Relaxed point defects in Sr2ScCrAsO3 (P4/nmm)

Each is one defect in a periodic cell, named by the atoms that it adds and removes. Nearby atoms may have rearranged, and its site needn't be the most stable one. Unless it was free, the lattice is the bulk crystal's, which may come from another functional.

One O vacancy (As10Cr10O29Sc10Sr20, net moment 0.1 μB), relaxed in r2SCAN:
79
Lattice="-4.0635 -8.127 0 -8.127 4.0635 0 4.0635 -20.3174 -16.1517" pbc="T T T"
Cr -5.077 -19.339 -16.146
Cr -1.015 -19.264 -16.142
Cr -3.026 -17.272 -16.147
As -1.013 -25.399 -14.66
As -1.007 -21.307 -14.608
As -5.091 -17.294 -14.617
As -5.07 -21.386 -14.533
As -1.021 -17.221 -14.527
Sr -2.883 -23.394 -13.187
Sr -3.209 -15.224 -13.193
Sr -7.097 -19.286 -13.094
Sr -3.045 -19.298 -13.113
Sr 1.003 -19.315 -13.082
O -3.001 -17.031 -11.465
O -5.214 -15.214 -11.473
O -4.934 -11.226 -11.474
O -4.985 -19.28 -11.391
O -7.113 -17.272 -11.401
O 0.949 -17.099 -11.441
O 0.961 -13.482 -11.437
O -2.971 -13.438 -11.402
O -1.129 -19.332 -11.279
Sc -1.001 -13.087 -11.154
Sc -1.023 -21.413 -11.128
Sc -1.036 -17.384 -11.145
Sc -5.069 -17.217 -11.148
Sc -5.079 -13.219 -11.145
Sr -7.034 -15.32 -9.425
Sr -3.122 -15.247 -9.37
Sr 0.968 -11.264 -9.384
Sr -7.039 -11.221 -9.363
Sr -3.097 -11.148 -9.41
O -5.077 -17.181 -9.159
O -1.043 -16.922 -9.234
O -5.095 -13.217 -9.165
O -0.94 -13.229 -9.191
O -5.093 -9.27 -9.15
O -7.066 -7.067 -7.055
O -3.111 -7.078 -7.062
O -3.035 -15.194 -7.01
O -7.105 -11.206 -7.005
O -3.044 -11.206 -7.048
Sr -9.134 -13.153 -6.735
Sr -5.08 -13.2 -6.685
Sr -1.04 -13.249 -6.697
Sr -5.082 -9.152 -6.682
Sr -1 -9.148 -6.673
Sc -3.043 -11.178 -5.051
Sc -7.1 -7.104 -5.052
Sc -3.063 -7.101 -5.062
Sc -7.107 -11.176 -5.017
Sc -7.115 -3.041 -5.018
O -5.071 -11.172 -4.755
O -7.108 -9.137 -4.778
O -3.046 -9.14 -4.792
O -9.137 -7.106 -4.784
O -1.027 -7.11 -4.786
O -7.116 -5.074 -4.762
O -5.079 -3.044 -4.754
O -3.046 -13.201 -4.733
O -5.081 -7.113 -4.731
O -3.048 -5.081 -4.742
Sr -9.14 -9.133 -3.152
Sr -5.072 -9.14 -3.15
Sr -9.151 -5.076 -3.157
Sr -5.08 -5.083 -3.152
Sr -1.016 -5.08 -3.148
As -7.13 -7.107 -1.579
As -3.04 -7.117 -1.56
As -7.118 -3.046 -1.567
As -3.031 -3.046 -1.579
As -7.107 1.019 -1.554
Cr -5.096 -7.128 -0.036
Cr -7.152 -5.085 -0.012
Cr -3.006 -5.072 -0.015
Cr -9.14 -3.05 -0.004
Cr -5.066 -3.03 -0.034
Cr -7.127 -1.014 0
Cr -3.051 -1.014 -0.025
